Relaxed structures: R-3c AlF3(10-14) on Fd-3m Si(110)

2 cells of AlF3(10-14) on 3 of Si(110), with [20-2-1] along [1-1-2]; the film is strained by −1.9% and −4.0% in the plane and +0.5% along its normal. The learned potential PET-MAD placed the film on the substrate, for up to three pairs of terminations. DFT then relaxed up to 6 Å on each side of the interface, with the rest of the substrate held and the rest of the film rigid, and the same atoms of each slab alone.

The strained slab of R-3c AlF3(10-14) alone (32 Al and 96 F atoms), relaxed in r2SCAN+rVV10:
128
Lattice="3.8403 5.431 0 -7.6806 5.431 0 0 0 33.6" pbc="T T F"
F 1.407 4.497 6.775
F -5.874 5.56 6.79
F -2.195 2.91 6.903
F -2.308 7.068 6.897
Al 0.916 5.285 8.139
Al -4.95 5.356 8.142
Al -1.16 2.664 8.168
F -0.606 4.35 8.181
F 2.35 6.344 8.158
F -4.424 7.06 8.155
Al -2.884 7.957 8.166
F -1.476 9.04 8.177
F 0.388 2.206 9.004
F -3.43 4.904 9.013
F -0.016 6.564 9.012
F -3.832 9.262 9.003
F 1.475 4.513 9.63
F -5.859 5.625 9.635
F -2.016 2.888 9.693
F -2.385 7.222 9.69
F -0.468 0.415 10.588
Al 0.967 1.452 10.576
F -4.311 3.134 10.607
Al -2.87 4.166 10.598
F -1.389 5.142 10.606
Al -0.897 6.844 10.598
F -5.237 7.86 10.588
Al -4.737 9.559 10.575
F 0.086 2.675 11.545
F 0.56 6.426 11.547
F -3.288 9.139 11.546
F -3.748 5.399 11.55
F -2.286 3.39 12.137
F 2.016 4.433 12.117
F -6.117 6.112 12.118
F -1.824 7.14 12.136
F -1.285 1.248 13.092
Al -0.811 2.95 13.09
F -5.125 3.964 13.092
F -0.341 4.652 13.087
Al -4.652 5.665 13.09
Al 1.108 5.665 13.09
F -4.181 7.367 13.087
Al -2.733 8.381 13.09
F 0.625 2.502 14.079
F -3.215 5.217 14.079
F 0.207 6.867 14.079
F -3.633 9.582 14.079
F -1.75 3.218 14.606
F 1.671 4.867 14.607
F -5.59 5.934 14.606
F -2.169 7.583 14.607
F -0.262 0.691 15.593
Al 1.187 1.704 15.596
F -4.102 3.406 15.593
Al -2.653 4.419 15.596
Al 3.108 4.419 15.596
F -1.206 5.433 15.598
Al -0.732 7.135 15.596
F -5.046 8.149 15.598
F 0.286 2.905 16.585
F -3.554 5.621 16.585
F 0.705 6.687 16.585
F -3.136 9.403 16.585
F -2.09 3.621 17.112
F 2.169 4.688 17.112
F -5.931 6.337 17.112
F -1.671 7.403 17.112
F -1.127 1.472 18.104
Al -0.653 3.173 18.102
F -4.967 4.187 18.104
F -0.183 4.876 18.099
Al -4.493 5.889 18.102
Al 1.266 5.889 18.102
F -4.023 7.591 18.099
Al -2.574 8.604 18.102
F 0.784 2.726 19.091
F -3.057 5.441 19.091
F 0.365 7.091 19.091
F -3.475 9.806 19.091
F -1.592 3.442 19.618
F 1.829 5.091 19.618
F -5.432 6.157 19.618
F -2.011 7.806 19.618
F -0.104 0.914 20.605
Al 1.345 1.927 20.608
F -3.944 3.63 20.605
Al -2.495 4.643 20.608
Al 3.266 4.643 20.608
F -1.048 5.657 20.61
Al -0.574 7.358 20.608
F -4.888 8.373 20.61
F 0.436 3.17 21.572
F -3.405 5.886 21.572
F 0.9 6.918 21.574
F -2.94 9.634 21.574
F -1.944 3.882 22.152
F 2.367 4.911 22.153
F -5.785 6.598 22.152
F -1.474 7.626 22.153
F -0.912 1.742 23.101
Al -0.492 3.466 23.114
F -4.752 4.458 23.101
F 0.002 5.169 23.098
Al 1.487 6.139 23.116
Al -4.332 6.181 23.114
F -3.838 7.885 23.098
Al -2.353 8.855 23.116
F 0.989 3.088 24.037
F -2.851 5.804 24.037
F 0.641 7.409 24.044
F -3.2 10.124 24.044
F -1.384 3.76 24.689
F 2.062 5.395 24.692
F -5.225 6.476 24.689
F -1.779 8.111 24.692
F 0.102 1.266 25.535
F -3.738 3.981 25.535
F -0.783 5.963 25.532
F -4.623 8.679 25.532
Al 1.521 2.34 25.553
Al -2.32 5.056 25.553
Al -0.248 7.661 25.557
Al -4.088 10.377 25.557
F 0.991 3.187 26.875
F -2.849 5.902 26.875
F 0.703 7.449 26.897
F -3.137 10.164 26.897

The interface (32 Al, 96 F, 6 H and 72 Si atoms), relaxed in r2SCAN+rVV10:
206
Lattice="3.8403 5.431 0 -7.6806 5.431 0 0 0 57.6" pbc="T T F"
H 0.008 2.223 6.737
H -5.749 4.58 6.737
H -1.909 4.58 6.737
H 1.932 4.58 6.737
H -3.832 7.654 6.737
H 0.008 7.654 6.737
Si 0.008 1.355 7.954
Si -5.753 5.451 7.953
Si -1.913 5.451 7.953
Si 1.927 5.451 7.953
Si -3.832 6.786 7.954
Si 0.008 6.786 7.954
Si -3.835 2.723 9.853
Si 0.006 2.723 9.853
Si -5.754 4.077 9.852
Si -1.914 4.077 9.852
Si 1.927 4.077 9.852
Si -3.835 8.154 9.853
Si 0.004 1.359 11.766
Si -5.758 5.435 11.767
Si -1.918 5.435 11.767
Si 1.922 5.435 11.767
Si -3.836 6.79 11.766
Si 0.004 6.79 11.766
Si -3.84 2.716 13.68
Si 0 2.716 13.68
Si -5.76 4.073 13.68
Si -1.92 4.073 13.68
Si 1.92 4.073 13.68
Si -3.84 8.146 13.68
Si 0 1.358 15.6
Si -5.76 5.431 15.6
Si -1.92 5.431 15.6
Si 1.92 5.431 15.6
Si -3.84 6.789 15.6
Si 0 6.789 15.6
Si -3.84 2.716 17.521
Si 0 2.716 17.521
Si -5.76 4.073 17.521
Si -1.92 4.073 17.521
Si 1.92 4.073 17.521
Si -3.84 8.146 17.521
Si 0 1.358 19.441
Si -5.76 5.431 19.441
Si -1.92 5.431 19.441
Si 1.92 5.431 19.441
Si -3.84 6.789 19.441
Si 0 6.789 19.441
Si -3.84 2.716 21.361
Si 0 2.716 21.361
Si -5.76 4.073 21.361
Si -1.92 4.073 21.361
Si 1.92 4.073 21.361
Si -3.84 8.146 21.361
Si 0 1.358 23.281
Si -5.76 5.431 23.281
Si -1.92 5.431 23.281
Si 1.92 5.431 23.281
Si -3.84 6.789 23.281
Si 0 6.789 23.281
Si -0.02 2.763 25.183
Si -5.761 4.077 25.159
Si 1.946 4.051 25.184
Si -0.02 8.149 25.176
Si -1.958 4.102 25.257
Si -3.811 8.115 25.276
Si 0.045 1.339 27.04
Si -5.722 5.438 27.035
Si 1.905 5.507 27.031
Si -0.075 6.754 27.068
Si -1.977 5.382 27.27
Si -3.854 6.835 27.307
Si -3.985 2.91 28.742
Si 2.034 4.02 28.794
Si 0.021 2.788 28.862
Si -5.812 4.334 29.036
Si -1.934 3.99 29.247
Si -3.762 8.229 29.302
F -0.507 7.098 30.137
F 2.148 5.026 30.279
F 0.181 1.759 30.384
F -4.146 4.609 31.196
Al -4.56 9.507 31.619
Al -2.562 4.303 31.715
F -6.976 5.151 31.709
F 1.653 3.085 31.767
F -2.006 6.031 31.791
Al -6.447 6.807 31.801
F -2.915 2.483 31.882
Al -0.612 7.084 31.883
F -1.051 3.806 32.683
F 2.282 5.328 32.709
F -4.99 6.445 32.718
F -1.528 8.269 32.738
F 0.252 1.721 33.23
F -0.031 6.107 33.23
F -3.911 8.799 33.178
F -3.359 4.506 33.424
Al -0.566 3.015 34.23
Al 1.409 5.686 34.242
F -1.992 1.974 34.253
F 0.916 3.982 34.259
F -5.853 4.731 34.259
Al -4.356 5.699 34.265
F -2.935 6.764 34.255
Al -2.495 8.467 34.257
F -1.425 4.23 35.238
F 2.846 5.283 35.223
F -5.273 6.948 35.22
F -1.026 8.021 35.228
F 0.035 2.219 35.754
F -3.828 4.97 35.825
F 0.454 6.01 35.756
F -3.405 8.729 35.771
F -2.831 2.82 36.758
F 1.954 3.508 36.752
Al -2.357 4.521 36.755
F -6.671 5.536 36.758
F -1.886 6.224 36.752
Al -6.197 7.237 36.755
Al -0.438 7.237 36.756
Al -4.278 9.953 36.756
F -0.92 4.074 37.745
F 2.502 5.723 37.745
F -4.76 6.789 37.745
F -1.338 8.439 37.745
F 0.545 2.074 38.271
F -3.296 4.79 38.271
F 0.125 6.439 38.272
F -3.715 9.154 38.272
F -1.807 2.262 39.258
Al -0.359 3.276 39.262
F 1.089 4.29 39.264
F -5.648 4.978 39.258
Al -4.199 5.991 39.262
Al 1.563 5.991 39.261
F -2.752 7.005 39.264
Al -2.278 8.707 39.261
F -1.259 4.477 40.251
F 2.999 5.543 40.251
F -5.1 7.193 40.251
F -0.841 8.259 40.251
F 0.204 2.477 40.778
F -3.636 5.193 40.778
F 0.624 6.26 40.777
F -3.217 8.975 40.777
F -2.672 3.044 41.769
F 2.112 3.732 41.764
Al -2.199 4.745 41.767
F -6.513 5.759 41.769
F -1.728 6.448 41.764
Al -6.039 7.461 41.767
Al -0.28 7.461 41.767
Al -4.12 10.176 41.767
F -0.762 4.298 42.757
F 2.66 5.947 42.757
F -4.602 7.013 42.757
F -1.18 8.662 42.757
F 0.703 2.298 43.283
F -3.137 5.014 43.283
F 0.284 6.663 43.284
F -3.557 9.378 43.284
F -1.649 2.486 44.27
Al -0.201 3.499 44.273
F 1.247 4.513 44.275
F -5.489 5.202 44.27
Al -4.041 6.215 44.273
Al 1.721 6.215 44.273
F -2.593 7.229 44.275
Al -2.12 8.93 44.273
F -1.115 4.743 45.217
F -4.956 7.458 45.217
F 3.185 5.795 45.264
F -0.655 8.511 45.264
F 0.355 2.735 45.814
F -3.486 5.451 45.814
F 0.81 6.49 45.818
F -3.031 9.205 45.818
F -2.458 3.309 46.774
F 2.302 4.021 46.753
Al -2.022 5.029 46.762
F -6.299 6.024 46.774
F -1.538 6.736 46.753
Al -5.862 7.745 46.762
Al -0.07 7.721 46.795
Al -3.91 10.436 46.795
F -0.523 4.636 47.65
F -4.363 7.352 47.65
F -0.892 0.819 47.789
F -4.732 3.535 47.789
F 0.946 2.583 48.335
F -2.894 5.298 48.335
F 0.499 6.966 48.373
F -3.341 9.682 48.373
F 1.577 4.758 49.128
F -2.263 7.474 49.128
F -1.355 2.781 49.207
Al 0.018 3.905 49.161
F -5.195 5.497 49.207
Al -3.822 6.62 49.161
Al 1.97 6.493 49.277
Al -1.871 9.209 49.277
F -0.518 4.83 50.427
F -4.358 7.545 50.427
F 2.385 6.371 50.866
F -1.455 9.087 50.866

The strained slab of R-3c AlF3(10-14) alone (32 Al and 96 F atoms), relaxed in r2SCAN+rVV10:
128
Lattice="3.8403 5.431 0 -7.6806 5.431 0 0 0 34.56" pbc="T T F"
F -0.318 6.272 7.184
F 0.024 1.887 7.268
F -4.041 8.831 7.309
F -3.942 4.656 7.363
Al 0.999 1.676 8.585
F -3.204 2.661 8.59
F 1.537 3.374 8.585
Al -2.879 4.41 8.609
F -7.041 5.361 8.599
F -2.321 6.093 8.608
Al -0.801 7.036 8.564
Al -4.608 9.709 8.59
F -1.325 3.95 9.439
F 2.131 5.58 9.435
F -5.151 6.66 9.449
F -1.726 8.314 9.447
F 0.102 1.939 10.085
F -3.734 4.635 10.134
F -0.24 6.258 10.056
F -4.101 8.982 10.115
F -2.186 2.168 11.023
Al -0.75 3.205 11.014
F 0.729 4.182 11.018
F -6.038 4.888 11.039
Al -4.593 5.916 11.031
Al 1.226 5.881 11.007
F -3.112 6.894 11.041
Al -2.619 8.597 11.029
F -1.629 4.427 11.985
F 2.673 5.457 11.978
F -5.471 7.144 11.985
F -1.167 8.176 11.981
F 0.295 6.184 12.548
F -0.165 2.433 12.56
F -4.011 5.146 12.575
F -3.544 8.893 12.568
Al 1.306 1.985 13.524
F -3.008 2.999 13.526
F 1.777 3.688 13.521
Al -2.534 4.701 13.524
Al 3.225 4.701 13.524
F -6.848 5.715 13.526
F -2.064 6.403 13.521
Al -0.615 7.416 13.524
F -1.097 4.253 14.513
F 2.325 5.903 14.514
F -4.938 6.969 14.513
F -1.516 8.618 14.514
F 0.368 2.254 15.04
F -3.473 4.969 15.04
F -0.052 6.618 15.04
F -3.892 9.334 15.04
F -1.984 2.442 16.027
Al -0.536 3.455 16.03
F 0.912 4.469 16.032
F -5.825 5.157 16.027
Al -4.376 6.17 16.03
Al 1.385 6.17 16.03
F -2.929 7.185 16.032
Al -2.455 8.886 16.03
F -1.436 4.657 17.02
F 2.822 5.723 17.019
F -5.277 7.372 17.02
F -1.018 8.438 17.019
F 0.027 2.657 17.547
F -3.813 5.372 17.547
F 0.447 6.439 17.546
F -3.394 9.155 17.546
Al 1.465 2.209 18.536
F -2.85 3.223 18.538
F 1.935 3.912 18.533
Al -2.376 4.925 18.536
Al 3.384 4.925 18.536
F -6.69 5.939 18.538
F -1.905 6.627 18.533
Al -0.457 7.64 18.536
F -0.939 4.477 19.525
F 2.483 6.126 19.526
F -4.779 7.192 19.525
F -1.357 8.842 19.526
F 0.526 2.478 20.052
F -3.315 5.193 20.052
F 0.106 6.842 20.052
F -3.734 9.558 20.052
F -1.826 2.666 21.039
Al -0.378 3.679 21.042
F 1.07 4.693 21.044
F -5.667 5.381 21.039
Al -4.218 6.394 21.042
Al 1.544 6.394 21.042
F -2.77 7.408 21.044
Al -2.297 9.11 21.042
F -1.293 4.922 21.985
F 3.008 5.975 22.033
F -5.133 7.638 21.985
F -0.833 8.69 22.033
F 0.178 2.915 22.582
F -3.663 5.63 22.582
F 0.632 6.669 22.586
F -3.208 9.384 22.586
Al 1.642 2.493 23.53
F -2.636 3.488 23.542
F 2.125 4.2 23.521
Al -2.199 5.209 23.53
F -6.476 6.204 23.542
F -1.716 6.915 23.521
Al 3.594 5.185 23.564
Al -0.247 7.9 23.564
F -0.7 4.816 24.419
F -4.54 7.531 24.419
F -1.069 0.999 24.558
F -4.91 3.714 24.558
F 0.769 2.762 25.103
F -3.072 5.478 25.103
F 0.322 7.146 25.142
F -3.518 9.861 25.142
Al -0.159 4.084 25.929
F 1.4 4.938 25.897
Al -3.999 6.8 25.929
F -2.441 7.653 25.897
F -1.532 2.961 25.976
F -5.372 5.676 25.976
Al 1.793 6.673 26.046
Al -2.048 9.388 26.046
F -0.695 5.009 27.196
F -4.535 7.725 27.196
F 2.208 6.551 27.634
F -1.632 9.266 27.634

The interface (32 Al, 96 F, 6 H and 72 Si atoms), relaxed in r2SCAN+rVV10:
206
Lattice="3.8403 5.431 0 -7.6806 5.431 0 0 0 57.6" pbc="T T F"
H 0.008 2.223 6.851
H -5.749 4.58 6.851
H -1.909 4.58 6.851
H 1.932 4.58 6.851
H -3.832 7.654 6.851
H 0.008 7.654 6.851
Si 0.008 1.355 8.068
Si -5.753 5.451 8.066
Si -1.913 5.451 8.066
Si 1.927 5.451 8.066
Si -3.832 6.786 8.068
Si 0.008 6.786 8.068
Si -3.835 2.723 9.967
Si 0.006 2.723 9.967
Si -5.754 4.077 9.966
Si -1.914 4.077 9.966
Si 1.927 4.077 9.966
Si -3.835 8.154 9.967
Si 0.004 1.359 11.88
Si -5.758 5.435 11.881
Si -1.918 5.435 11.881
Si 1.922 5.435 11.881
Si -3.836 6.79 11.88
Si 0.004 6.79 11.88
Si -3.84 2.716 13.794
Si 0 2.716 13.794
Si -5.76 4.073 13.794
Si -1.92 4.073 13.794
Si 1.92 4.073 13.794
Si -3.84 8.146 13.794
Si 0 1.358 15.714
Si -5.76 5.431 15.714
Si -1.92 5.431 15.714
Si 1.92 5.431 15.714
Si -3.84 6.789 15.714
Si 0 6.789 15.714
Si -3.84 2.716 17.634
Si 0 2.716 17.634
Si -5.76 4.073 17.634
Si -1.92 4.073 17.634
Si 1.92 4.073 17.634
Si -3.84 8.146 17.634
Si 0 1.358 19.555
Si -5.76 5.431 19.555
Si -1.92 5.431 19.555
Si 1.92 5.431 19.555
Si -3.84 6.789 19.555
Si 0 6.789 19.555
Si -3.84 2.716 21.475
Si 0 2.716 21.475
Si -5.76 4.073 21.475
Si -1.92 4.073 21.475
Si 1.92 4.073 21.475
Si -3.84 8.146 21.475
Si 0 1.358 23.395
Si -5.76 5.431 23.395
Si -1.92 5.431 23.395
Si 1.92 5.431 23.395
Si -3.84 6.789 23.395
Si 0 6.789 23.395
Si -3.778 2.729 25.34
Si 0.022 2.722 25.284
Si -1.873 4.117 25.339
Si 1.934 4.07 25.306
Si -1.896 9.439 25.262
Si -3.838 8.104 25.361
Si 0.062 1.286 27.134
Si -5.728 5.326 27.167
Si 1.911 5.481 27.189
Si -1.797 5.492 27.258
Si -3.817 6.69 27.28
Si 0.059 6.923 27.357
Si 0.004 2.712 28.95
Si 2.005 3.992 28.975
Si -1.895 9.255 28.977
Si -1.68 4.242 29.21
Si -3.902 7.972 29.246
Si -3.606 2.869 29.35
F -0.199 1.698 30.237
F -5.955 5.066 30.259
F 2.16 4.832 30.392
F -2.274 6.577 30.9
Al -1.326 5.266 31.568
F 0.279 6.106 31.602
Al -4.551 7.867 31.707
Al -3.063 2.364 31.768
F -6.046 6.875 31.801
Al -6.521 5.224 31.933
F -3.194 9.001 31.864
F -2.648 4.106 32.005
F -1.583 1.902 32.665
F 2.167 3.558 32.753
F -5.146 4.728 32.845
F -0.268 4.147 32.918
F -1.66 6.128 33.111
F -4.024 6.954 33.135
F -0.019 0.075 33.167
F -0.108 8.036 33.319
Al 1.003 3.882 34.142
Al -0.955 1.209 34.249
F 0.515 2.185 34.232
F 1.48 5.582 34.199
F -2.363 8.317 34.313
Al -4.717 3.85 34.376
F -3.278 4.859 34.446
Al -2.776 6.57 34.364
F -1.853 2.382 35.247
F 2.396 3.453 35.283
F -5.649 5.096 35.288
F -1.41 6.261 35.428
F 0.004 4.215 35.667
F -0.327 0.386 35.75
F -3.818 6.891 35.784
F -4.206 3.078 35.881
Al -2.74 2.657 36.813
F -2.269 4.36 36.81
Al -6.58 5.373 36.813
Al -0.821 5.373 36.813
F 0.627 6.387 36.815
F -6.11 7.075 36.81
Al -4.661 8.088 36.813
F -3.214 9.102 36.815
F -1.303 2.21 37.803
F 2.119 3.859 37.803
F -5.144 4.925 37.803
F -1.722 6.574 37.803
F -3.679 2.926 38.329
F -0.258 4.575 38.33
F -7.519 5.641 38.329
F -4.098 7.29 38.33
Al -0.742 1.411 39.319
F 0.706 2.426 39.321
Al -4.582 4.127 39.319
Al 1.179 4.127 39.319
F -3.135 5.141 39.321
F 1.65 5.829 39.316
Al -2.661 6.842 39.319
F -2.19 8.545 39.316
F -1.642 2.613 40.309
F -5.483 5.329 40.309
F -1.224 6.395 40.309
F -5.064 9.11 40.309
F -0.179 0.613 40.836
F -4.019 3.329 40.836
F 0.241 4.396 40.835
F -3.6 7.111 40.835
Al -2.582 2.881 41.825
F -2.111 4.583 41.822
Al -6.422 5.596 41.825
Al -0.663 5.597 41.825
F 0.785 6.611 41.827
F -5.952 7.299 41.822
Al -4.503 8.312 41.825
F -3.055 9.326 41.827
F -1.145 2.433 42.815
F 2.277 4.083 42.815
F -4.985 5.149 42.815
F -1.563 6.798 42.815
F -3.52 3.15 43.341
F -0.099 4.798 43.342
F -7.361 5.865 43.341
F -3.94 7.514 43.342
Al -0.584 1.635 44.331
F 0.864 2.649 44.333
Al -4.424 4.351 44.331
Al 1.338 4.351 44.331
F -2.976 5.365 44.333
F 1.808 6.053 44.328
Al -2.503 7.066 44.331
F -2.032 8.768 44.328
F -1.482 2.88 45.296
F -5.322 5.595 45.296
F -1.024 6.634 45.285
F -4.864 9.35 45.285
F -0.022 0.882 45.877
F -3.862 3.598 45.877
F 0.435 4.631 45.875
F -3.405 7.347 45.875
Al -2.408 3.165 46.837
F -1.926 4.874 46.817
Al -6.248 5.88 46.837
Al -0.454 5.86 46.83
F 1.003 6.874 46.814
F -5.767 7.589 46.817
Al -4.294 8.576 46.83
F -2.837 9.589 46.814
F -0.939 2.802 47.785
F 2.544 4.409 47.766
F -4.78 5.517 47.785
F -1.297 7.125 47.766
F -3.292 3.44 48.417
F 0.1 5.115 48.405
F -7.133 6.156 48.417
F -3.74 7.831 48.405
F 1.128 2.961 49.189
F -2.713 5.676 49.189
F 2.019 6.4 49.182
F -1.821 9.115 49.182
Al -0.379 2.008 49.28
Al -4.22 4.723 49.28
Al 1.62 4.665 49.264
Al -2.22 7.38 49.264
F 2.381 4.506 50.731
F -1.459 7.221 50.731
F -0.781 2.642 50.766
F -4.621 5.357 50.766

The strained slab of R-3c AlF3(10-14) alone (32 Al and 96 F atoms), relaxed in r2SCAN+rVV10:
128
Lattice="3.8403 5.431 0 -7.6806 5.431 0 0 0 33.6" pbc="T T F"
F 0.023 7.955 6.749
F -0.333 4.125 6.755
F 3.724 5.283 6.831
F -4.084 6.728 6.839
Al -2.884 2.314 8.096
F -2.365 4.014 8.132
Al -0.843 4.94 8.098
Al -6.763 5.041 8.097
F 0.583 6.003 8.129
F -6.208 6.732 8.082
Al -4.665 7.628 8.098
F -3.26 8.72 8.085
F 2.076 3.498 8.945
F -5.223 4.583 8.945
F -1.358 1.859 8.954
F -1.779 6.232 8.957
F -0.3 4.178 9.598
F -4.156 6.902 9.619
F 0.051 8.001 9.593
F -3.771 10.713 9.62
Al -0.796 1.116 10.532
F 0.682 2.093 10.539
Al -4.643 3.834 10.521
Al 1.178 3.795 10.521
F -3.169 4.814 10.534
F 1.608 5.513 10.536
Al -2.671 6.513 10.533
F -2.242 8.231 10.536
F -1.679 2.344 11.488
F -5.515 5.056 11.496
F -1.221 6.093 11.491
F -5.056 8.804 11.491
F -0.209 0.344 12.07
F -4.049 3.056 12.06
F 0.248 4.096 12.062
F -3.592 6.809 12.073
Al -2.581 2.615 13.033
F -2.11 4.317 13.03
Al -6.421 5.33 13.033
Al -0.662 5.33 13.034
F 0.786 6.344 13.035
F -5.951 7.032 13.03
Al -4.502 8.046 13.034
F -3.055 9.06 13.035
F -1.144 2.167 14.023
F 2.278 3.816 14.023
F -4.984 4.883 14.023
F -1.562 6.532 14.023
F -3.52 2.883 14.549
F -7.36 5.599 14.549
F -0.099 4.532 14.55
F -3.939 7.248 14.55
Al -0.583 1.369 15.54
F 0.865 2.383 15.541
Al -4.423 4.084 15.54
Al 1.339 4.084 15.539
F -2.975 5.098 15.541
F 1.809 5.787 15.536
Al -2.502 6.8 15.539
F -2.031 8.502 15.536
F -1.483 2.571 16.529
F -5.324 5.286 16.529
F -1.065 6.352 16.529
F -4.905 9.068 16.529
F -0.02 0.571 17.056
F -3.86 3.286 17.056
F 0.4 4.353 17.055
F -3.44 7.068 17.055
Al -2.423 2.838 18.045
F -1.952 4.541 18.042
Al -6.263 5.554 18.045
Al -0.504 5.554 18.045
F 0.944 6.568 18.047
F -5.792 7.256 18.042
Al -4.344 8.27 18.045
F -2.896 9.284 18.047
F -0.986 2.391 19.035
F 2.436 4.04 19.035
F -4.826 5.106 19.035
F -1.404 6.756 19.035
F -3.361 3.107 19.561
F 0.06 4.756 19.562
F -7.202 5.822 19.561
F -3.781 7.471 19.562
F 1.967 6.01 20.548
F -1.873 8.726 20.548
Al -0.424 1.593 20.551
F 1.023 2.607 20.553
Al -4.265 4.308 20.551
Al 1.497 4.308 20.551
F -2.817 5.322 20.553
Al -2.344 7.023 20.551
F -1.323 2.837 21.516
F -5.163 5.553 21.516
F -0.865 6.592 21.505
F -4.705 9.307 21.505
F 0.137 0.839 22.097
F -3.703 3.555 22.097
F 0.594 4.589 22.095
F -3.246 7.304 22.095
F -1.767 4.831 23.037
Al -0.295 5.818 23.05
F 1.162 6.831 23.034
F -5.608 7.547 23.037
Al -4.135 8.533 23.05
F -2.678 9.547 23.034
Al -2.249 3.122 23.056
Al -6.089 5.838 23.056
F -0.78 2.759 24.005
F 2.703 4.366 23.986
F -4.621 5.475 24.005
F -1.137 7.082 23.986
F -3.133 3.397 24.637
F 0.259 5.073 24.625
F -6.973 6.113 24.637
F -3.581 7.788 24.625
F 1.287 2.918 25.409
F -2.554 5.634 25.409
F 2.179 6.357 25.402
F -1.662 9.073 25.402
Al -0.22 1.965 25.5
Al 1.78 4.622 25.484
Al -4.061 4.681 25.5
Al -2.061 7.338 25.484
F -0.622 2.599 26.986
F 2.541 4.463 26.951
F -4.462 5.314 26.986
F -1.3 7.178 26.951
